Relaxed surfaces of Pb3Bi2Te6 (Cmcm)

Miller indices refer to the conventional cell with roughly a = 4.5 Å, b = 14.7 Å, c = 22.1 Å. A slab's termination, or an adsorbate's site, needn't be the most stable one. Unless it was free, the lattice is the bulk crystal's, which may come from another functional.

A (001) slab (4 Bi, 6 Pb and 12 Te atoms), relaxed in r2SCAN+rVV10 with the first 12 atoms held:
22
Lattice="4.4901 0 0 2.2451 7.3682 0 0 0 35.3694" pbc="T T F"
Pb 2.245 5.227 11.973
Te 2.245 0 12.95
Pb 4.49 2.141 13.927
Te 2.245 4 15.32
Bi 4.49 6.207 15.924
Te 4.49 0.803 16.7
Pb 2.245 2.809 18.67
Te 4.49 4.931 18.67
Te 4.49 0.803 20.64
Bi 4.49 6.207 21.416
Te 2.245 4 22.019
Pb 4.49 2.141 23.413
Te 2.244 2.177 7.029
Pb 4.49 4.124 7.79
Te 2.242 6.504 9.119
Bi 2.245 1.074 9.778
Te 4.489 3.234 10.71
Te 2.246 0.043 24.412
Pb 2.246 5.105 25.421
Te 4.491 3.297 26.548
Bi 2.246 1.009 27.208
Te 2.245 6.586 28.148

A (001) slab (8 Bi, 12 Pb and 24 Te atoms), relaxed in r2SCAN+rVV10 with the first 28 atoms held:
44
Lattice="4.4901 0 0 0 14.7365 0 0 0 37.3394" pbc="T T F"
Pb 2.245 5.227 11.973
Pb 0 12.595 11.973
Te 2.245 0 12.95
Te 0 7.368 12.95
Pb 0 2.141 13.927
Pb 2.245 9.509 13.927
Te 2.245 4 15.32
Te 0 11.368 15.32
Bi 0 6.207 15.924
Bi 2.245 13.575 15.924
Te 0 0.803 16.7
Te 2.245 8.172 16.7
Pb 2.245 2.809 18.67
Te 0 4.931 18.67
Pb 0 10.177 18.67
Te 2.245 12.299 18.67
Te 0 0.803 20.64
Te 2.245 8.172 20.64
Bi 0 6.207 21.416
Bi 2.245 13.575 21.416
Te 2.245 4 22.019
Te 0 11.368 22.019
Pb 0 2.141 23.413
Pb 2.245 9.509 23.413
Te 2.245 0 24.39
Te 0 7.368 24.39
Pb 2.245 5.227 25.367
Pb 0 12.595 25.367
Te 2.245 2.28 7.081
Pb 0 4.205 7.924
Te 0 13.83 9.116
Te 2.245 6.657 9.19
Bi 2.245 0.997 9.735
Bi 0 8.51 10.199
Te 0 3.28 10.813
Te 2.245 10.659 10.755
Te 2.245 10.648 26.527
Te 0 3.291 26.584
Bi 2.245 1.142 27.14
Bi 0 8.365 27.604
Te 0 14.025 28.149
Te 2.245 6.462 28.224
Pb 2.245 11.573 29.416
Te 0 9.648 30.259

A (130) slab (16 Bi, 24 Pb and 48 Te atoms), relaxed in r2SCAN+rVV10 with the first 32 atoms held:
88
Lattice="9.9827 0 0 0 22.8794 0 0 0 27.6916" pbc="T T F"
Te 8.391 13.81 11.573
Te 8.391 20.509 11.573
Pb 5.504 12.417 11.976
Pb 5.504 21.902 11.976
Te 2.409 0 12.189
Te 2.409 11.44 12.189
Pb 9.297 0.977 12.401
Pb 9.297 10.463 12.401
Te 6.41 2.37 12.804
Te 6.41 9.069 12.804
Bi 3.266 2.974 12.972
Bi 3.266 8.466 12.972
Te 0.301 3.75 13.304
Te 0.301 7.69 13.304
Pb 7.289 5.72 13.608
Te 4.208 5.72 13.833
Te 7.563 17.16 13.858
Pb 4.482 17.16 14.084
Te 1.487 15.19 14.388
Te 1.487 19.13 14.388
Bi 8.505 14.413 14.719
Bi 8.505 19.906 14.719
Te 5.361 13.81 14.887
Te 5.361 20.509 14.887
Pb 2.475 12.417 15.291
Pb 2.475 21.902 15.291
Te 9.362 0 15.503
Te 9.362 11.44 15.503
Pb 6.267 0.977 15.715
Pb 6.267 10.463 15.715
Te 3.381 2.37 16.118
Te 3.381 9.069 16.118
Te 3.733 17.16 7.056
Pb 0.728 17.16 7.654
Te 7.521 15.244 7.775
Te 7.521 19.075 7.775
Te 1.409 13.866 8.249
Te 1.409 20.453 8.249
Bi 4.72 14.626 8.285
Bi 4.72 19.693 8.285
Pb 8.524 12.525 8.791
Pb 8.524 21.794 8.791
Te 5.46 11.445 8.993
Te 5.46 22.874 8.993
Pb 2.385 0.917 9.271
Pb 2.385 10.523 9.271
Te 9.394 2.186 9.516
Te 9.394 9.254 9.516
Bi 6.421 2.826 9.916
Bi 6.421 8.614 9.916
Te 3.354 3.709 10.04
Te 3.354 7.731 10.04
Pb 7.483 17.16 10.4
Te 7.392 5.72 10.522
Te 0.575 17.16 10.64
Pb 0.493 5.72 10.815
Bi 1.505 14.348 11.188
Te 4.503 15.223 11.156
Te 4.503 19.096 11.156
Bi 1.505 19.971 11.188
Bi 0.284 2.908 16.503
Te 7.269 3.783 16.535
Te 7.269 7.657 16.535
Bi 0.284 8.531 16.503
Pb 1.296 17.16 16.876
Te 1.214 5.72 17.052
Te 4.379 17.16 17.169
Pb 4.289 5.72 17.292
Te 8.417 15.148 17.652
Te 8.417 19.171 17.652
Bi 5.35 14.266 17.776
Bi 5.35 20.053 17.776
Te 2.378 13.626 18.176
Te 2.378 20.694 18.176
Pb 9.387 12.357 18.421
Pb 9.387 21.963 18.421
Te 6.311 0.006 18.698
Te 6.311 11.434 18.698
Pb 3.247 1.085 18.9
Pb 3.247 10.355 18.9
Te 0.38 2.426 19.443
Bi 7.051 3.186 19.407
Bi 7.051 8.254 19.407
Te 0.38 9.014 19.443
Te 4.251 3.804 19.916
Te 4.251 7.636 19.916
Pb 1.061 5.72 20.038
Te 8.039 5.72 20.636

A (025) slab (12 Bi, 18 Pb and 36 Te atoms), relaxed in r2SCAN+rVV10 with the first 24 atoms held:
66
Lattice="4.4901 0 0 2.2451 43.3675 0 0 0 25.8853" pbc="T T F"
Te 4.49 10.595 10.881
Te 2.245 6.484 11.117
Te 4.49 2.372 11.354
Te 2.245 14.039 11.395
Te 4.49 17.831 11.431
Te 4.49 22.377 11.935
Bi 2.245 24.455 12.313
Pb 2.245 19.634 12.551
Pb 2.245 28.963 12.761
Bi 2.245 3.928 13.031
Pb 2.245 11.439 13.045
Te 4.49 26.649 12.964
Pb 4.49 7.787 13.077
Bi 4.49 15.298 13.091
Te 4.49 31.297 13.061
Te 4.49 35.945 13.158
Pb 2.245 33.631 13.361
Pb 2.245 42.96 13.571
Bi 2.245 38.139 13.809
Te 4.49 40.217 14.186
Te 2.245 1.395 14.69
Te 4.49 5.188 14.727
Te 2.245 16.855 14.768
Te 4.49 12.743 15.005
Te 4.49 0.334 7.084
Te 2.245 11.589 7.23
Te 4.49 39.768 7.335
Te 4.49 7.7 7.443
Te 2.245 16.015 7.883
Bi 4.49 17.88 8.461
Bi 2.245 9.107 8.842
Pb 4.49 12.956 8.82
Bi 2.245 41.288 8.827
Pb 2.245 1.4 8.898
Pb 4.49 22.42 8.962
Te 2.245 20.277 9.338
Te 2.245 24.934 9.33
Pb 4.49 37.459 9.312
Pb 4.49 5.084 9.53
Te 2.245 29.477 9.689
Pb 4.49 27.124 9.87
Bi 4.49 31.826 10.028
Te 2.245 33.846 10.161
Te 2.245 38.781 10.833
Te 4.49 42.464 10.827
Te 2.245 8.714 15.131
Te 4.49 20.557 15.409
Te 2.245 24.235 15.449
Te 2.245 28.632 16.047
Bi 4.49 30.785 16.116
Pb 4.49 35.543 16.273
Te 2.245 32.96 16.467
Pb 4.49 17.911 16.588
Pb 2.245 13.729 16.843
Pb 4.49 25.889 16.771
Te 2.245 37.576 16.912
Te 2.245 42.322 16.869
Pb 2.245 6.099 17.097
Bi 4.49 9.897 17.201
Pb 4.49 40.189 17.165
Bi 2.245 22.058 17.354
Bi 2.245 1.384 17.637
Te 4.49 3.265 18.24
Te 2.245 11.34 18.692
Te 4.49 7.49 18.779
Te 4.49 23.512 18.863
